Relaxed surfaces of Al3MgGeN5 (C2221)

Miller indices refer to the conventional cell with roughly a = 4.5 Å, b = 21.9 Å, c = 4.5 Å. A slab's termination, or an adsorbate's site, needn't be the most stable one. Unless it was free, the lattice is the bulk crystal's, which may come from another functional.

A (101) slab (42 Al, 14 Ge, 14 Mg and 70 N atoms), relaxed in r2SCAN:
140
Lattice="6.3188 0 0 0 21.8421 0 0 0 24.0384" pbc="T T F"
N 0.79 17.344 7.1
N 3.959 12.884 7.16
Mg 5.525 3.304 7.252
N 0.87 4.35 7.31
N 3.867 4.354 7.309
Mg 2.365 7.675 7.265
N 0.735 8.784 7.329
N 4.002 8.764 7.326
N 3.969 21.815 7.318
N 0.783 13.008 7.357
N 3.952 17.384 7.37
N 0.78 21.721 7.382
Ge 2.37 3.473 7.548
Ge 5.53 7.929 7.529
Al 2.388 12.146 7.473
Al 5.511 12.111 7.497
Al 5.576 16.548 7.456
Al 2.325 16.55 7.454
Al 5.507 20.927 7.515
Al 2.4 20.969 7.518
N 5.532 6.479 8.669
Mg 3.952 14.17 8.746
Al 0.776 1.051 8.84
Al 3.965 1.059 8.845
N 2.368 2.073 8.754
Al 0.786 5.451 8.812
Al 3.955 5.452 8.811
Al 3.93 9.849 8.841
Ge 0.789 14.169 8.819
N 2.269 15.302 8.847
Mg 0.793 18.555 8.753
Ge 3.949 18.554 8.833
N 5.531 2.102 8.921
N 2.371 6.482 8.942
Al 0.806 9.851 8.86
N 2.371 10.905 8.861
N 5.523 10.885 8.919
N 5.632 15.304 8.852
N 2.469 19.681 8.864
N 5.433 19.676 8.883
N 0.793 13.044 10.344
N 3.948 17.4 10.31
Ge 5.533 3.257 10.416
N 0.669 4.422 10.431
N 4.073 4.417 10.43
Ge 2.372 7.651 10.418
N 0.879 8.778 10.444
N 3.857 8.792 10.445
Al 2.372 16.354 10.441
Al 5.527 16.357 10.442
N 0.811 21.827 10.432
Mg 2.368 3.284 10.469
Mg 5.524 7.614 10.456
Al 2.366 11.978 10.456
Al 5.53 11.992 10.46
N 3.945 13.039 10.517
N 0.792 17.408 10.534
Al 2.369 20.742 10.46
Al 5.53 20.763 10.466
N 3.928 21.828 10.468
N 5.534 2.111 11.911
N 2.371 6.484 11.885
Al 0.79 1.048 12.019
Al 3.949 1.068 12.019
Al 3.949 5.448 12.019
Al 0.79 5.452 12.019
Al 0.79 9.822 12.019
Al 3.949 9.847 12.019
N 2.346 10.909 12.034
N 5.551 10.909 12.004
Mg 0.79 14.198 12.019
Ge 3.949 14.16 12.019
N 2.489 15.326 12.02
N 5.409 15.326 12.019
Ge 0.79 18.546 12.019
Mg 3.949 18.521 12.019
N 2.279 19.689 12.022
N 5.619 19.689 12.016
N 2.364 2.111 12.128
N 5.527 6.484 12.154
N 3.953 13.039 13.521
N 0.788 17.408 13.504
Ge 2.365 3.257 13.623
Mg 5.53 3.284 13.569
N 0.91 4.422 13.607
N 3.825 4.417 13.608
Mg 2.373 7.614 13.583
Ge 5.526 7.651 13.62
N 0.7 8.778 13.595
N 4.041 8.792 13.593
Al 2.368 11.992 13.578
Al 5.532 11.978 13.583
Al 2.371 16.357 13.596
Al 5.526 16.354 13.597
Al 5.529 20.742 13.579
Al 2.368 20.763 13.573
N 0.768 21.827 13.607
N 3.97 21.828 13.571
N 0.787 13.044 13.695
N 3.95 17.4 13.728
N 2.367 2.102 15.118
N 5.527 6.482 15.096
N 2.375 10.885 15.12
Al 0.803 1.051 15.198
Al 3.933 1.059 15.193
Al 0.793 5.451 15.226
Al 3.943 5.452 15.228
Al 3.968 9.849 15.198
Al 0.773 9.851 15.178
N 5.527 10.905 15.177
Ge 0.79 14.169 15.219
N 2.266 15.304 15.187
N 5.629 15.302 15.192
Ge 3.949 18.554 15.206
N 2.465 19.676 15.155
N 5.429 19.681 15.175
N 5.53 2.073 15.284
Mg 3.946 14.17 15.292
Mg 0.786 18.555 15.285
N 2.366 6.479 15.37
Ge 5.528 3.473 16.49
Ge 2.368 7.929 16.51
Al 2.387 12.111 16.541
Al 2.391 20.927 16.524
Al 5.497 20.969 16.521
Al 5.51 12.146 16.566
Al 2.322 16.548 16.583
Al 5.573 16.55 16.584
N 0.709 4.35 16.729
N 4.031 4.354 16.729
N 0.844 8.784 16.709
N 3.896 8.764 16.712
N 0.797 13.008 16.681
N 3.946 17.384 16.669
N 0.799 21.721 16.656
N 3.929 21.815 16.721
Mg 2.373 3.304 16.786
Mg 5.533 7.675 16.773
N 3.939 12.884 16.878
N 0.789 17.344 16.939

A (150) slab (24 Al, 8 Ge, 8 Mg and 40 N atoms), relaxed in r2SCAN:
80
Lattice="4.4673 0 0 0 15.6234 0 0 0 25.4403" pbc="T T F"
N 1.957 15.018 7.101
Mg 1.242 10.312 7.182
N 2.323 11.967 7.178
N 2.232 8.604 7.259
N 2.186 2.447 7.379
N 2.143 5.515 7.377
Al 1.274 13.36 7.402
Ge 1.261 0.924 7.537
Al 1.31 7.099 7.489
Al 1.268 4 7.557
N 4.376 7.113 8.705
Ge 3.33 8.696 8.713
Al 3.324 11.792 8.696
Mg 3.335 14.909 8.694
Al 3.342 5.546 8.801
N 4.391 10.225 8.809
N 0.044 13.286 8.806
N 0.005 0.974 8.871
Al 3.343 2.463 8.898
N 4.437 3.989 8.857
N 2.138 11.8 10.245
N 2.329 8.749 10.33
Al 1.112 10.205 10.303
N 2.21 2.373 10.441
Al 1.109 3.945 10.444
N 2.292 5.422 10.417
Mg 1.107 7.109 10.407
Ge 1.103 13.335 10.357
N 2.164 14.899 10.426
Al 1.103 0.834 10.454
N 4.391 3.922 11.899
Al 3.341 8.614 11.91
N 0.082 10.076 11.911
Mg 3.341 11.717 11.865
N 0.043 13.396 11.904
Al 3.332 14.879 11.928
N 4.445 0.818 11.953
Al 3.335 2.354 11.977
Ge 3.339 5.48 11.975
N 4.376 7.023 12.05
N 2.142 8.601 13.39
Al 1.098 0.744 13.513
N 2.276 2.227 13.537
N 2.316 5.547 13.529
Al 1.108 7.01 13.53
Ge 1.105 10.143 13.466
N 2.158 11.702 13.541
Al 1.101 13.269 13.463
N 2.211 14.805 13.487
Mg 1.107 3.906 13.575
N 4.398 0.724 15.014
Mg 3.341 8.515 15.034
N 0.058 10.201 15.023
Al 3.343 11.678 14.996
N 4.444 13.251 14.999
Al 3.336 14.789 14.986
Ge 3.337 2.289 15.083
Al 3.345 5.418 15.137
N 0.095 6.874 15.11
N 4.372 3.824 15.196
Al 1.109 13.16 16.543
N 2.278 2.338 16.634
N 2.157 5.399 16.631
Al 1.108 10.077 16.639
N 2.204 11.635 16.583
N 2.239 14.65 16.569
Mg 1.101 0.715 16.746
Al 1.091 3.832 16.745
Ge 1.096 6.927 16.727
N 2.142 8.511 16.735
Al 3.501 11.623 17.884
Ge 3.495 14.699 17.903
Al 3.508 2.263 18.038
Al 3.543 8.525 17.951
N 4.377 10.109 18.063
N 4.42 13.177 18.061
N 4.465 7.019 18.181
N 4.191 0.605 18.339
N 0.089 3.656 18.263
Mg 3.476 5.312 18.258

A (111) slab (24 Al, 8 Ge, 8 Mg and 40 N atoms), relaxed in r2SCAN with the first 32 atoms held:
80
Lattice="6.3188 0 0 1.5803 11.0347 0 0 0 26.468" pbc="T T F"
Ge 5.529 3.333 10.907
Mg 2.37 3.363 10.911
N 0.67 4.485 11.072
N 4.07 4.484 11.074
Ge 2.37 7.702 11.539
Mg 5.529 7.672 11.534
N 3.859 8.827 11.707
N 7.199 8.829 11.696
Al 0.79 0.93 12.155
Al 3.949 0.952 12.158
N 5.534 1.993 12.218
N 2.364 1.967 12.397
Al 0.79 5.29 12.786
Al 3.949 5.292 12.786
N 2.368 6.341 12.817
N 5.53 6.307 13.054
Al 7.108 9.631 13.414
Al 3.949 9.652 13.417
N 5.55 10.699 13.547
N 2.348 10.692 13.589
Ge 2.369 2.88 14.033
Mg 5.528 2.911 14.038
N 0.909 4.032 14.201
N 3.828 4.032 14.199
Mg 2.369 7.219 14.661
Ge 5.528 7.25 14.665
N 4.039 8.377 14.823
N 7.017 8.375 14.833
Al 0.788 0.499 15.285
Al 3.948 0.478 15.282
N 2.373 1.541 15.345
N 5.522 1.515 15.523
N 3.966 0.553 7.345
N 0.777 0.487 7.365
Al 7.092 10.708 7.436
Al 3.97 10.75 7.445
Mg 5.524 3.896 7.777
N 0.872 4.922 7.974
N 3.862 4.926 7.975
Ge 2.368 4.011 8.074
Ge 5.53 8.121 8.292
Mg 2.373 8.062 8.417
N 4.004 9.241 8.535
N 7.057 9.233 8.556
Al 0.771 1.42 9
Al 3.966 1.421 9.011
N 2.367 2.436 9.037
N 5.527 2.441 9.229
N 5.527 6.813 9.645
Al 3.969 5.746 9.653
Al 7.088 5.747 9.652
N 2.37 6.746 9.917
Al 3.944 10.077 10.309
Al 7.116 10.097 10.316
N 0.811 0.127 10.408
N 3.93 0.108 10.439
Al 0.79 4.861 15.919
Al 3.938 4.86 15.919
N 5.523 5.872 15.897
N 2.363 5.838 16.171
Al 3.955 9.146 16.569
Al 7.109 9.154 16.564
N 2.379 10.217 16.637
N 5.526 10.209 16.699
Ge 5.527 2.439 17.191
Mg 2.365 2.446 17.271
N 0.675 3.563 17.317
N 4.058 3.562 17.322
Ge 2.363 6.804 17.828
N 3.855 7.853 17.881
N 7.219 7.896 17.909
Al 0.803 0.205 18.205
Al 3.935 0.241 18.223
N 5.536 1.073 18.468
N 2.36 0.919 18.635
Mg 5.539 7.119 18.67
Al 0.738 4.607 18.867
Al 3.999 4.616 18.865
N 2.366 5.378 19.06
N 5.53 5.268 19.449
